Relaxed structures from a DFT study of these cases:
- a 2-atom Mo cluster on α-cristobalite SiO2(101) with 4.9 single silanols per nm²
- a single Mo adatom on α-cristobalite SiO2(101) with 4.9 single silanols per nm²
- a 3-atom Mo cluster on α-cristobalite SiO2(101) with 4.9 single silanols per nm²
- a 4-atom Mo cluster on α-cristobalite SiO2(101) with 4.9 single silanols per nm²
- a 5-atom Mo cluster on α-cristobalite SiO2(101) with 4.9 single silanols per nm²
- a 6-atom Mo cluster on α-cristobalite SiO2(101) with 4.9 single silanols per nm²

They can include metastable forms and reference structures, such as a clean host or a free molecule. Learned potentials proposed many of the starting structures, and made any amorphous part.

A slab (H16Mo4O64Si32), relaxed in r2SCAN+rVV10 with the first 40 atoms held:
116
Lattice="12.8567 0 0 -2.0524 12.6918 0 0 0 26.8" pbc="T T F"
H 7.08 2.814 2
H 3.353 5.987 2
H -0.375 9.16 2
H 8.755 12.333 2
H 1.73 0.184 2.474
H 10.859 3.357 2.474
H 7.132 6.53 2.474
H 3.405 9.703 2.474
O 5.86 1.102 3.332
O 2.133 4.275 3.332
O 11.262 7.448 3.332
O 7.535 10.621 3.332
Si 6.589 2.542 3.355
Si 2.862 5.715 3.355
Si -0.866 8.888 3.355
Si 8.264 12.061 3.355
Si 2.254 0.294 3.843
O 9.267 0.518 3.774
Si 11.383 3.467 3.843
O 5.539 3.691 3.774
Si 7.656 6.64 3.843
O 1.812 6.864 3.774
Si 3.929 9.813 3.843
O 10.941 10.037 3.774
O 0 2.816 3.898
O 9.129 5.989 3.898
O 5.402 9.162 3.898
O 1.675 12.335 3.898
Si 5.232 0.017 4.345
O 2.383 1.84 4.29
Si 1.505 3.19 4.345
O 11.512 5.013 4.29
Si 10.634 6.363 4.345
O 7.785 8.186 4.29
Si 6.907 9.536 4.345
O 4.058 11.359 4.29
O 7.806 2.578 4.414
O 4.078 5.75 4.414
O 0.351 8.923 4.414
O 9.48 12.096 4.414
Si 9.108 1.722 4.85
Si 1.641 8.065 4.846
Si 10.782 11.238 4.849
O 10.409 2.676 4.861
Si 5.376 4.89 4.854
O 6.676 5.85 4.863
O 2.954 9.011 4.866
O -0.773 12.192 4.863
O 5.27 0.645 5.827
O 1.558 3.84 5.818
O 10.673 7.023 5.815
O 6.878 10.132 5.851
O 5.208 4.298 6.348
O 1.36 7.5 6.328
O 10.601 10.66 6.346
O 8.953 1.158 6.357
O 0.22 2.092 7.219
O 9.283 5.31 7.2
Si 4.681 0.367 7.297
Si 0.943 3.537 7.272
Si 10.068 6.721 7.272
O 1.936 11.6 7.315
Si 6.354 9.899 7.36
O 5.573 8.492 7.466
O 3.609 1.513 7.665
O -0.118 4.688 7.652
O 9.039 7.891 7.696
O 3.445 6.944 7.779
Si 1.972 7.599 7.818
Si -1.662 10.83 7.844
O 5.348 11.097 7.782
Si 9.517 1.376 7.862
Si 5.731 4.454 7.874
O -0.188 10.196 7.97
O 10.978 0.729 8.056
O 7.223 3.866 8.054
O 9.639 2.934 8.256
Si 8.754 4.281 8.34
O 5.82 6.01 8.301
O 2.151 9.134 8.302
O -1.55 12.383 8.263
O 5.893 0.475 8.366
Si 12.526 1.07 8.353
O 2.125 3.575 8.377
O 11.252 6.73 8.368
Si 4.896 7.33 8.368
O 7.624 9.97 8.355
Si 1.34 10.53 8.378
Si 3.412 2.682 8.771
O 4.722 3.627 8.831
Si -0.314 5.845 8.769
O 0.996 6.792 8.823
Si 8.903 9.088 8.766
O 10.203 10.03 8.841
Si 5.159 12.341 8.787
O 8.482 0.626 8.852
O -0.146 1.752 9.817
O 8.911 5.003 9.791
O 4.692 7.798 9.912
O 1.481 11.202 9.851
H 0.74 1.696 10.199
O 3.033 2.019 10.207
H 9.776 4.936 10.215
O -0.697 5.193 10.205
H 8.648 7.452 10.316
O 8.695 8.421 10.266
O 4.889 11.72 10.284
H 3.46 1.191 10.448
H -0.259 4.377 10.465
H 5.352 7.476 10.577
H 1.913 10.705 10.556
H 4.958 12.266 11.085
Mo 5.258 9.768 11.3
Mo 7.284 9.157 11.873
Mo 6.235 7.89 13.392
Mo 4.804 9.519 13.477

A slab (H16Mo4O64Si32), relaxed in r2SCAN+rVV10 with the first 40 atoms held:
116
Lattice="12.8567 0 0 -2.0524 12.6918 0 0 0 26.8" pbc="T T F"
H 7.08 2.814 2
H 3.353 5.987 2
H -0.375 9.16 2
H 8.755 12.333 2
H 1.73 0.184 2.474
H 10.859 3.357 2.474
H 7.132 6.53 2.474
H 3.405 9.703 2.474
O 5.86 1.102 3.332
O 2.133 4.275 3.332
O 11.262 7.448 3.332
O 7.535 10.621 3.332
Si 6.589 2.542 3.355
Si 2.862 5.715 3.355
Si -0.866 8.888 3.355
Si 8.264 12.061 3.355
Si 2.254 0.294 3.843
O 9.267 0.518 3.774
Si 11.383 3.467 3.843
O 5.539 3.691 3.774
Si 7.656 6.64 3.843
O 1.812 6.864 3.774
Si 3.929 9.813 3.843
O 10.941 10.037 3.774
O 0 2.816 3.898
O 9.129 5.989 3.898
O 5.402 9.162 3.898
O 1.675 12.335 3.898
Si 5.232 0.017 4.345
O 2.383 1.84 4.29
Si 1.505 3.19 4.345
O 11.512 5.013 4.29
Si 10.634 6.363 4.345
O 7.785 8.186 4.29
Si 6.907 9.536 4.345
O 4.058 11.359 4.29
O 7.806 2.578 4.414
O 4.078 5.75 4.414
O 0.351 8.923 4.414
O 9.48 12.096 4.414
Si 5.378 4.889 4.85
Si 1.645 8.065 4.843
Si 9.107 1.72 4.851
O 10.407 2.676 4.861
O 6.675 5.852 4.861
O 2.952 9.016 4.866
Si 10.785 11.238 4.851
O -0.774 12.196 4.862
O 5.233 0.672 5.814
O 1.548 3.848 5.815
O 10.67 7.017 5.82
O 6.865 10.154 5.842
O 5.216 4.277 6.334
O 1.396 7.482 6.324
O 8.948 1.139 6.352
O 10.643 10.654 6.353
O 0.177 2.151 7.241
O 9.247 5.365 7.25
Si 4.647 0.453 7.293
Si 0.916 3.587 7.271
Si 10.047 6.767 7.282
Si 6.315 9.969 7.35
O 1.896 11.688 7.362
O 5.518 8.572 7.465
O -0.127 4.764 7.628
O 3.594 1.616 7.663
O 9.049 7.977 7.664
O 5.325 11.187 7.749
Si 5.75 4.491 7.849
Si 1.987 7.621 7.818
Si 9.515 1.376 7.853
O 3.454 6.958 7.874
Si -1.651 10.859 7.861
O 10.973 0.724 8.057
O 7.222 3.867 8.062
O -0.18 10.23 8.075
O 9.65 2.944 8.194
O 5.876 6.064 8.183
O 2.172 9.173 8.242
O -1.538 12.422 8.234
O 5.878 0.577 8.33
O 7.587 10.034 8.346
Si 12.514 1.094 8.358
O 2.088 3.637 8.384
Si 8.755 4.28 8.354
O 11.226 6.78 8.389
Si 4.94 7.359 8.37
Si 1.369 10.565 8.398
Si 8.87 9.16 8.746
Si 3.404 2.787 8.775
O 4.71 3.733 8.83
Si -0.326 5.903 8.763
O 0.977 6.863 8.827
O 10.187 10.079 8.848
Si 5.121 12.419 8.774
O 8.485 0.645 8.867
O -0.165 1.744 9.835
O 8.925 4.911 9.838
O 1.678 11.183 9.878
O 4.968 7.698 9.955
H 0.71 1.667 10.235
O 3.038 2.162 10.229
H 9.794 4.83 10.249
O -0.687 5.242 10.202
O 8.534 8.503 10.222
H 4.531 8.507 10.326
O 4.751 11.936 10.305
H 3.81 11.71 10.435
H -0.164 4.498 10.511
H 9.076 7.778 10.56
H 1.756 10.577 10.628
H 3.705 1.671 10.715
Mo 6.643 8.719 11.462
Mo 5.632 10.627 11.867
Mo 4.466 9.459 13.38
Mo 6.332 8.383 13.643

A slab (H16Mo4O64Si32), relaxed in r2SCAN+rVV10 with the first 40 atoms held:
116
Lattice="12.8567 0 0 -2.0524 12.6918 0 0 0 26.8" pbc="T T F"
H 7.08 2.814 2
H 3.353 5.987 2
H -0.375 9.16 2
H 8.755 12.333 2
H 1.73 0.184 2.474
H 10.859 3.357 2.474
H 7.132 6.53 2.474
H 3.405 9.703 2.474
O 5.86 1.102 3.332
O 2.133 4.275 3.332
O 11.262 7.448 3.332
O 7.535 10.621 3.332
Si 6.589 2.542 3.355
Si 2.862 5.715 3.355
Si -0.866 8.888 3.355
Si 8.264 12.061 3.355
Si 2.254 0.294 3.843
O 9.267 0.518 3.774
Si 11.383 3.467 3.843
O 5.539 3.691 3.774
Si 7.656 6.64 3.843
O 1.812 6.864 3.774
Si 3.929 9.813 3.843
O 10.941 10.037 3.774
O 0 2.816 3.898
O 9.129 5.989 3.898
O 5.402 9.162 3.898
O 1.675 12.335 3.898
Si 5.232 0.017 4.345
O 2.383 1.84 4.29
Si 1.505 3.19 4.345
O 11.512 5.013 4.29
Si 10.634 6.363 4.345
O 7.785 8.186 4.29
Si 6.907 9.536 4.345
O 4.058 11.359 4.29
O 7.806 2.578 4.414
O 4.078 5.75 4.414
O 0.351 8.923 4.414
O 9.48 12.096 4.414
Si 5.379 4.896 4.838
Si 1.648 8.066 4.848
Si 9.102 1.716 4.853
O 10.406 2.672 4.867
O 6.684 5.844 4.866
O 2.952 9.019 4.862
Si 10.78 11.236 4.852
O -0.777 12.198 4.863
O 5.244 0.661 5.83
O 1.518 3.801 5.845
O 10.648 6.988 5.834
O 6.982 10.191 5.813
O 8.886 1.138 6.347
O 5.185 4.308 6.33
O 1.437 7.475 6.333
O 10.604 10.641 6.34
O 5.514 8.542 7.193
Si 4.646 0.391 7.302
O 0.071 2.173 7.314
Si 0.873 3.575 7.306
Si 10.055 6.767 7.314
Si 6.333 9.933 7.263
O 1.8 11.679 7.281
O 9.326 5.316 7.359
O 5.317 11.144 7.586
O 3.637 1.602 7.699
O -0.098 4.802 7.678
O 9.007 7.934 7.673
Si 5.758 4.586 7.812
Si 2.017 7.676 7.833
Si 9.414 1.286 7.87
O 3.484 7.016 7.945
Si -1.736 10.835 7.863
O 10.88 0.631 8.023
O 7.194 3.879 7.998
O -0.262 10.212 8.062
O 5.904 6.144 8.153
O 2.154 9.24 8.2
O -1.619 12.406 8.231
O 9.562 2.849 8.274
Si 4.993 7.482 8.301
O 5.826 0.417 8.399
Si 12.403 1.054 8.356
O 2.052 3.542 8.424
Si 8.724 4.215 8.364
O 11.246 6.805 8.402
O 7.481 9.919 8.395
Si 1.276 10.587 8.372
Si 3.428 2.792 8.75
O 4.675 3.849 8.795
Si -0.29 5.965 8.801
O 1.008 6.921 8.842
Si 8.809 9.083 8.815
O 10.081 10.082 8.835
Si 5.073 12.218 8.771
O 8.397 0.528 8.868
O 5.17 8.223 9.728
O -0.272 1.716 9.833
O 8.781 4.796 9.917
O 1.415 11.196 9.866
H 9.624 5.16 10.231
H 2.304 11.28 10.23
O 4.735 11.457 10.162
O 3.528 2.352 10.328
O -0.625 5.345 10.26
O 8.694 8.461 10.295
H 5.037 10.543 10.251
H 5.065 7.647 10.541
H 7.974 7.856 10.525
H 12.223 1.243 10.585
H 2.77 1.983 10.789
H 0.099 4.977 10.776
Mo 4.852 4.29 11.088
Mo 7.068 4.698 11.498
Mo 3.731 5.997 12.028
Mo 5.883 6.251 12.645

A slab (H16Mo4O64Si32), relaxed in r2SCAN+rVV10 with the first 40 atoms held:
116
Lattice="12.8567 0 0 -2.0524 12.6918 0 0 0 26.8" pbc="T T F"
H 7.08 2.814 2
H 3.353 5.987 2
H -0.375 9.16 2
H 8.755 12.333 2
H 1.73 0.184 2.474
H 10.859 3.357 2.474
H 7.132 6.53 2.474
H 3.405 9.703 2.474
O 5.86 1.102 3.332
O 2.133 4.275 3.332
O 11.262 7.448 3.332
O 7.535 10.621 3.332
Si 6.589 2.542 3.355
Si 2.862 5.715 3.355
Si -0.866 8.888 3.355
Si 8.264 12.061 3.355
Si 2.254 0.294 3.843
O 9.267 0.518 3.774
Si 11.383 3.467 3.843
O 5.539 3.691 3.774
Si 7.656 6.64 3.843
O 1.812 6.864 3.774
Si 3.929 9.813 3.843
O 10.941 10.037 3.774
O 0 2.816 3.898
O 9.129 5.989 3.898
O 5.402 9.162 3.898
O 1.675 12.335 3.898
Si 5.232 0.017 4.345
O 2.383 1.84 4.29
Si 1.505 3.19 4.345
O 11.512 5.013 4.29
Si 10.634 6.363 4.345
O 7.785 8.186 4.29
Si 6.907 9.536 4.345
O 4.058 11.359 4.29
O 7.806 2.578 4.414
O 4.078 5.75 4.414
O 0.351 8.923 4.414
O 9.48 12.096 4.414
Si 9.103 1.721 4.839
Si 5.378 4.895 4.825
Si 10.779 11.24 4.848
O 10.404 2.677 4.867
O 6.68 5.852 4.863
Si 1.653 8.064 4.859
O 2.953 9.023 4.863
O -0.769 12.186 4.865
O 5.222 0.669 5.825
O 1.615 3.817 5.833
O 6.929 10.193 5.827
O 10.605 6.897 5.871
O 8.895 1.111 6.32
O 5.181 4.243 6.27
O 10.572 10.661 6.34
O 1.482 7.508 6.366
O 0.222 2.102 7.166
Si 4.689 0.441 7.328
Si 1.007 3.516 7.304
O 5.63 8.454 7.267
Si 6.375 9.874 7.303
Si 10.088 6.711 7.388
O 1.998 11.647 7.4
O -0.044 4.713 7.625
O 9.28 5.323 7.607
O 9.101 7.939 7.733
Si 9.547 1.266 7.789
O 3.694 1.579 7.832
Si 5.713 4.473 7.764
Si -1.669 10.852 7.825
O 5.293 10.988 7.776
O 11.019 0.649 7.855
O 7.16 3.749 7.922
Si 2.044 7.643 7.884
O -0.196 10.201 7.896
O 3.533 7.029 8.006
O 5.976 6.034 8.092
O 9.597 2.814 8.236
O -1.51 12.402 8.235
O 6.02 0.509 8.3
Si 12.52 1.072 8.281
Si 5.078 7.354 8.319
O 2.147 9.194 8.342
Si 8.643 4.096 8.433
O 11.343 6.77 8.399
O 7.573 9.94 8.381
Si 1.297 10.566 8.385
O 2.065 3.471 8.51
O 4.541 3.933 8.715
Si 5.21 12.26 8.736
O 8.625 0.402 8.803
Si -0.236 5.839 8.769
Si 8.902 9.127 8.81
O 1.06 6.808 8.855
O 10.198 10.086 8.854
Si 3.377 2.632 9.103
O 12.54 1.736 9.757
H 2.412 0.472 9.947
O 5.217 7.864 9.857
O 1.177 11.2 9.882
H 0.597 1.689 10.13
O 8.559 4.415 10.067
O 2.304 1.414 10.163
O -0.595 5.146 10.195
H 6.098 7.851 10.249
H -0.252 4.256 10.333
O 8.564 8.547 10.293
O 4.739 11.969 10.296
H 1.973 11.465 10.361
H 9.412 4.617 10.477
Mo 5.945 1.513 10.558
Mo 4.882 4.211 10.915
H 9.293 8.308 10.868
H 5.363 11.645 10.952
Mo 4.004 2.126 11.413
Mo 6.836 3.406 11.44

A slab (H16Mo4O64Si32), relaxed in r2SCAN+rVV10 with the first 40 atoms held:
116
Lattice="12.8567 0 0 -2.0524 12.6918 0 0 0 26.8" pbc="T T F"
H 7.08 2.814 2
H 3.353 5.987 2
H -0.375 9.16 2
H 8.755 12.333 2
H 1.73 0.184 2.474
H 10.859 3.357 2.474
H 7.132 6.53 2.474
H 3.405 9.703 2.474
O 5.86 1.102 3.332
O 2.133 4.275 3.332
O 11.262 7.448 3.332
O 7.535 10.621 3.332
Si 6.589 2.542 3.355
Si 2.862 5.715 3.355
Si -0.866 8.888 3.355
Si 8.264 12.061 3.355
Si 2.254 0.294 3.843
O 9.267 0.518 3.774
Si 11.383 3.467 3.843
O 5.539 3.691 3.774
Si 7.656 6.64 3.843
O 1.812 6.864 3.774
Si 3.929 9.813 3.843
O 10.941 10.037 3.774
O 0 2.816 3.898
O 9.129 5.989 3.898
O 5.402 9.162 3.898
O 1.675 12.335 3.898
Si 5.232 0.017 4.345
O 2.383 1.84 4.29
Si 1.505 3.19 4.345
O 11.512 5.013 4.29
Si 10.634 6.363 4.345
O 7.785 8.186 4.29
Si 6.907 9.536 4.345
O 4.058 11.359 4.29
O 7.806 2.578 4.414
O 4.078 5.75 4.414
O 0.351 8.923 4.414
O 9.48 12.096 4.414
Si 5.378 4.895 4.841
Si 1.651 8.068 4.843
Si 9.102 1.716 4.853
O 10.406 2.674 4.866
O 6.682 5.846 4.866
O 2.956 9.018 4.866
Si 10.782 11.239 4.858
O -0.773 12.196 4.862
O 5.254 0.67 5.823
O 1.507 3.838 5.823
O 10.652 6.976 5.843
O 6.943 10.143 5.838
O 8.897 1.121 6.34
O 5.16 4.303 6.32
O 1.448 7.484 6.335
O 10.627 10.672 6.363
O 0.15 2.073 7.222
O 1.925 11.554 7.199
Si 4.668 0.321 7.283
Si 0.906 3.495 7.275
Si 10.074 6.724 7.33
Si 6.385 9.864 7.324
O 9.336 5.288 7.351
O 5.685 8.41 7.369
O 3.575 1.422 7.737
O -0.135 4.652 7.724
O 9.063 7.908 7.732
O 5.316 11.021 7.684
Si 5.749 4.42 7.818
Si 2.078 7.629 7.816
Si 9.448 1.264 7.856
O 7.224 3.773 7.897
O 3.542 6.976 7.895
Si -1.68 10.846 7.882
O 10.92 0.619 7.982
O -0.196 10.23 8.043
O 9.586 2.818 8.278
O 2.119 3.489 8.341
O 5.875 5.951 8.305
O 2.17 9.165 8.285
Si 1.35 10.557 8.347
O -1.579 12.402 8.306
O 5.857 0.371 8.374
Si 12.43 1.05 8.351
Si 8.72 4.179 8.35
O 11.307 6.741 8.391
Si 5.043 7.336 8.397
O 7.588 9.956 8.394
O 8.439 0.472 8.842
Si 3.437 2.667 8.763
O 4.765 3.56 8.759
Si -0.248 5.885 8.755
O 1.103 6.772 8.797
Si 8.885 9.089 8.841
Si 5.099 12.188 8.784
O 10.185 10.041 8.86
O 12.431 1.767 9.805
O 8.806 4.835 9.835
O 1.547 11.269 9.8
O 5.126 7.98 9.879
H 0.397 2.057 10.221
H 2.425 11.172 10.193
O 4.722 11.543 10.229
O 3.191 2.033 10.279
O -0.234 5.383 10.324
O 8.705 8.512 10.336
H 3.483 1.121 10.432
H 7.91 8.008 10.527
H 5.196 10.753 10.508
H 8.423 4.352 10.57
H 12.037 4.69 10.643
H 4.675 7.484 10.608
Mo 1.972 5.47 11.027
Mo 2.966 3.653 11.835
Mo 4.546 5.088 12.446
Mo 2.908 6.508 12.75

A slab (H16Mo4O64Si32), relaxed in r2SCAN+rVV10 with the first 40 atoms held:
116
Lattice="12.8567 0 0 -2.0524 12.6918 0 0 0 26.8" pbc="T T F"
H 7.08 2.814 2
H 3.353 5.987 2
H -0.375 9.16 2
H 8.755 12.333 2
H 1.73 0.184 2.474
H 10.859 3.357 2.474
H 7.132 6.53 2.474
H 3.405 9.703 2.474
O 5.86 1.102 3.332
O 2.133 4.275 3.332
O 11.262 7.448 3.332
O 7.535 10.621 3.332
Si 6.589 2.542 3.355
Si 2.862 5.715 3.355
Si -0.866 8.888 3.355
Si 8.264 12.061 3.355
Si 2.254 0.294 3.843
O 9.267 0.518 3.774
Si 11.383 3.467 3.843
O 5.539 3.691 3.774
Si 7.656 6.64 3.843
O 1.812 6.864 3.774
Si 3.929 9.813 3.843
O 10.941 10.037 3.774
O 0 2.816 3.898
O 9.129 5.989 3.898
O 5.402 9.162 3.898
O 1.675 12.335 3.898
Si 5.232 0.017 4.345
O 2.383 1.84 4.29
Si 1.505 3.19 4.345
O 11.512 5.013 4.29
Si 10.634 6.363 4.345
O 7.785 8.186 4.29
Si 6.907 9.536 4.345
O 4.058 11.359 4.29
O 7.806 2.578 4.414
O 4.078 5.75 4.414
O 0.351 8.923 4.414
O 9.48 12.096 4.414
Si 1.64 8.063 4.844
Si 9.103 1.718 4.865
O 10.407 2.673 4.862
Si 5.377 4.894 4.857
O 6.68 5.85 4.865
O 2.956 9.005 4.869
Si 10.786 11.241 4.85
O -0.774 12.199 4.862
O 5.264 0.667 5.816
O 1.544 3.836 5.82
O 10.663 7.006 5.824
O 6.935 10.121 5.847
O 1.331 7.479 6.315
O 8.915 1.171 6.375
O 5.187 4.365 6.375
O 10.641 10.673 6.358
O 0.074 2.154 7.198
O 9.227 5.314 7.224
O 1.846 11.64 7.24
Si 4.638 0.392 7.274
Si 0.869 3.562 7.252
Si 10.018 6.725 7.267
Si 6.288 9.944 7.311
O 5.46 8.547 7.381
O 3.579 1.571 7.61
O -0.156 4.76 7.595
O 8.996 7.924 7.638
O 5.326 11.188 7.606
Si 1.885 7.639 7.82
Si 9.377 1.354 7.924
Si 5.64 4.54 7.921
O 3.35 6.956 7.862
Si -1.713 10.906 7.882
O 10.867 0.762 8.134
O 7.128 3.974 8.151
O 2.079 9.185 8.226
O -0.245 10.308 8.161
O 9.488 2.923 8.32
Si 4.807 7.436 8.342
O -1.647 12.467 8.272
O 5.799 0.451 8.385
Si 12.411 1.143 8.362
O 2.022 3.562 8.386
Si 8.681 4.314 8.388
O 5.705 6.099 8.384
O 11.174 6.747 8.395
O 7.488 9.905 8.408
Si 1.326 10.609 8.386
Si 3.342 2.697 8.748
Si 8.844 9.102 8.725
O 4.606 3.706 8.841
Si -0.376 5.865 8.757
O 0.898 6.86 8.839
O 10.088 10.109 8.818
Si 5.032 12.24 8.833
O 8.358 0.567 8.89
O -0.213 1.867 9.807
O 8.899 5.07 9.822
O 4.674 8.139 9.828
O 1.621 11.25 9.848
H 2.558 11.264 10.121
H 0.686 1.798 10.161
O 2.985 1.995 10.172
H 9.786 5 10.201
O -0.72 5.129 10.166
H 8.678 7.409 10.231
O 8.762 8.377 10.223
O 4.66 11.452 10.159
H -0.43 4.214 10.267
H 3.419 1.162 10.383
H 4.5 7.577 10.607
Mo 5.446 9.855 11.203
H 6.889 10.999 11.665
Mo 7.577 9.238 11.891
Mo 6.485 7.777 13.052
Mo 4.842 9.291 13.222

A slab (H16Mo4O64Si32), relaxed in PBEsol with the first 40 atoms held:
116
Lattice="12.8567 0 0 -2.0524 12.6918 0 0 0 26.8" pbc="T T F"
H 7.08 2.814 2
H 3.353 5.987 2
H -0.375 9.16 2
H 8.755 12.333 2
H 1.73 0.184 2.474
H 10.859 3.357 2.474
H 7.132 6.53 2.474
H 3.405 9.703 2.474
O 5.86 1.102 3.332
O 2.133 4.275 3.332
O 11.262 7.448 3.332
O 7.535 10.621 3.332
Si 6.589 2.542 3.355
Si 2.862 5.715 3.355
Si -0.866 8.888 3.355
Si 8.264 12.061 3.355
Si 2.254 0.294 3.843
O 9.267 0.518 3.774
Si 11.383 3.467 3.843
O 5.539 3.691 3.774
Si 7.656 6.64 3.843
O 1.812 6.864 3.774
Si 3.929 9.813 3.843
O 10.941 10.037 3.774
O 0 2.816 3.898
O 9.129 5.989 3.898
O 5.402 9.162 3.898
O 1.675 12.335 3.898
Si 5.232 0.017 4.345
O 2.383 1.84 4.29
Si 1.505 3.19 4.345
O 11.512 5.013 4.29
Si 10.634 6.363 4.345
O 7.785 8.186 4.29
Si 6.907 9.536 4.345
O 4.058 11.359 4.29
O 7.806 2.578 4.414
O 4.078 5.75 4.414
O 0.351 8.923 4.414
O 9.48 12.096 4.414
Si 5.38 4.894 4.839
Si 9.107 1.72 4.851
O 10.41 2.68 4.884
O 6.687 5.852 4.88
Si 1.656 8.062 4.877
O 2.96 9.025 4.879
Si 10.782 11.239 4.862
O -0.762 12.186 4.882
O 5.214 0.667 5.834
O 1.634 3.816 5.839
O 6.925 10.196 5.835
O 10.597 6.874 5.891
O 8.9 1.115 6.344
O 5.171 4.252 6.296
O 1.492 7.529 6.404
O 10.57 10.677 6.37
O 0.201 2.101 7.152
Si 4.676 0.439 7.342
Si 1.005 3.51 7.306
O 5.616 8.457 7.288
Si 6.367 9.88 7.318
Si 10.086 6.708 7.421
O 2.003 11.633 7.432
O -0.046 4.721 7.603
O 9.241 5.342 7.676
Si 9.544 1.28 7.825
O 3.665 1.576 7.839
Si 5.697 4.487 7.802
O 9.116 7.962 7.755
O 5.278 10.998 7.793
O 11.018 0.658 7.922
Si 2.029 7.658 7.943
Si -1.682 10.877 7.868
O 7.138 3.737 7.961
O -0.211 10.209 7.957
O 5.976 6.048 8.138
O 3.525 7.049 8.094
O 6.021 0.538 8.307
Si 12.524 1.108 8.324
O 9.597 2.832 8.28
O -1.507 12.427 8.292
O 11.339 6.756 8.445
Si 5.08 7.377 8.381
O 2.119 9.204 8.441
O 7.564 9.964 8.403
O 2.043 3.457 8.538
Si 8.615 4.099 8.496
Si 1.281 10.592 8.456
O 8.625 0.411 8.849
O 4.515 3.949 8.757
Si -0.238 5.804 8.796
Si 8.891 9.142 8.842
Si 5.203 12.272 8.761
O 1.048 6.797 8.906
O 10.181 10.117 8.91
Si 3.369 2.626 9.126
O -0.262 1.82 9.784
O 5.266 7.902 9.914
O 1.159 11.274 9.94
H 2.381 0.436 10.029
H 0.684 1.712 10.141
O 8.518 4.378 10.147
O 2.267 1.394 10.242
H -0.348 4.089 10.208
O -0.576 5.042 10.199
H 6.181 7.93 10.253
O 8.507 8.563 10.323
O 4.696 11.998 10.326
H 1.952 11.673 10.362
Mo 5.906 1.484 10.518
H 9.388 4.526 10.57
H 9.224 8.229 10.883
Mo 4.857 4.188 10.957
H 5.317 11.702 11.013
Mo 3.982 2.102 11.416
Mo 6.794 3.348 11.444

A slab (H16Mo4O64Si32), relaxed in rev-vdW-DF2 with the first 40 atoms held:
116
Lattice="12.8567 0 0 -2.0524 12.6918 0 0 0 26.8" pbc="T T F"
H 7.08 2.814 2
H 3.353 5.987 2
H -0.375 9.16 2
H 8.755 12.333 2
H 1.73 0.184 2.474
H 10.859 3.357 2.474
H 7.132 6.53 2.474
H 3.405 9.703 2.474
O 5.86 1.102 3.332
O 2.133 4.275 3.332
O 11.262 7.448 3.332
O 7.535 10.621 3.332
Si 6.589 2.542 3.355
Si 2.862 5.715 3.355
Si -0.866 8.888 3.355
Si 8.264 12.061 3.355
Si 2.254 0.294 3.843
O 9.267 0.518 3.774
Si 11.383 3.467 3.843
O 5.539 3.691 3.774
Si 7.656 6.64 3.843
O 1.812 6.864 3.774
Si 3.929 9.813 3.843
O 10.941 10.037 3.774
O 0 2.816 3.898
O 9.129 5.989 3.898
O 5.402 9.162 3.898
O 1.675 12.335 3.898
Si 5.232 0.017 4.345
O 2.383 1.84 4.29
Si 1.505 3.19 4.345
O 11.512 5.013 4.29
Si 10.634 6.363 4.345
O 7.785 8.186 4.29
Si 6.907 9.536 4.345
O 4.058 11.359 4.29
O 7.806 2.578 4.414
O 4.078 5.75 4.414
O 0.351 8.923 4.414
O 9.48 12.096 4.414
Si 9.106 1.717 4.864
O 10.415 2.674 4.893
Si 5.38 4.889 4.868
O 6.686 5.853 4.888
Si 1.651 8.059 4.879
O 2.959 9.025 4.889
Si 10.777 11.236 4.871
O -0.761 12.184 4.893
O 1.573 3.838 5.829
O 10.66 6.999 5.84
O 6.926 10.202 5.832
O 5.23 0.626 5.854
O 8.876 1.129 6.366
O 5.212 4.289 6.37
O 1.472 7.485 6.39
O 10.522 10.677 6.376
O 0.173 2.111 7.23
Si 4.614 0.512 7.348
Si 0.922 3.558 7.289
O 9.205 5.316 7.277
Si 10.008 6.736 7.298
O 5.46 8.544 7.263
Si 6.287 9.936 7.29
O -0.156 4.752 7.577
O 8.98 7.948 7.644
O 1.843 11.763 7.554
O 3.67 1.776 7.668
O 5.241 11.129 7.683
Si 9.496 1.329 7.861
Si 5.718 4.571 7.891
Si 1.955 7.671 7.942
Si 11.092 10.841 7.895
O 10.96 0.674 7.976
O -0.291 10.169 7.973
O 7.155 3.867 8.186
O 5.922 6.151 8.192
O 3.444 7.048 8.172
O 9.588 2.891 8.275
O 5.92 0.616 8.38
Si 12.48 1.098 8.392
Si 8.717 4.257 8.425
O 11.174 6.747 8.434
Si 4.991 7.468 8.401
O 2.078 9.24 8.353
O 7.455 9.97 8.419
O -1.586 12.391 8.351
O 2.031 3.617 8.463
Si 1.188 10.597 8.501
Si 5.125 12.326 8.747
Si -0.365 5.841 8.77
Si 8.769 9.08 8.795
O 8.519 0.512 8.893
O 4.575 3.992 8.909
O 0.913 6.848 8.89
O 10.068 10.052 8.896
Si 3.356 2.761 8.999
O -0.292 1.818 9.844
O 8.956 4.905 9.914
O 5.217 8.071 9.907
O 1.081 11.078 10.055
H -0.418 4.135 10.24
H 9.889 4.883 10.215
O -0.726 5.062 10.17
H 6.149 8.096 10.208
O 8.365 8.382 10.226
O 4.583 11.861 10.255
H 1.633 11.836 10.374
H 0.423 1.455 10.476
H 8.796 7.539 10.451
Mo 5.494 1.199 10.706
H 5.042 11.216 10.817
H -0.375 12.594 11.042
Mo 4.452 3.997 11.232
O 1.657 0.849 11.288
Mo 3.42 1.818 11.279
Mo 6.054 2.882 12.14
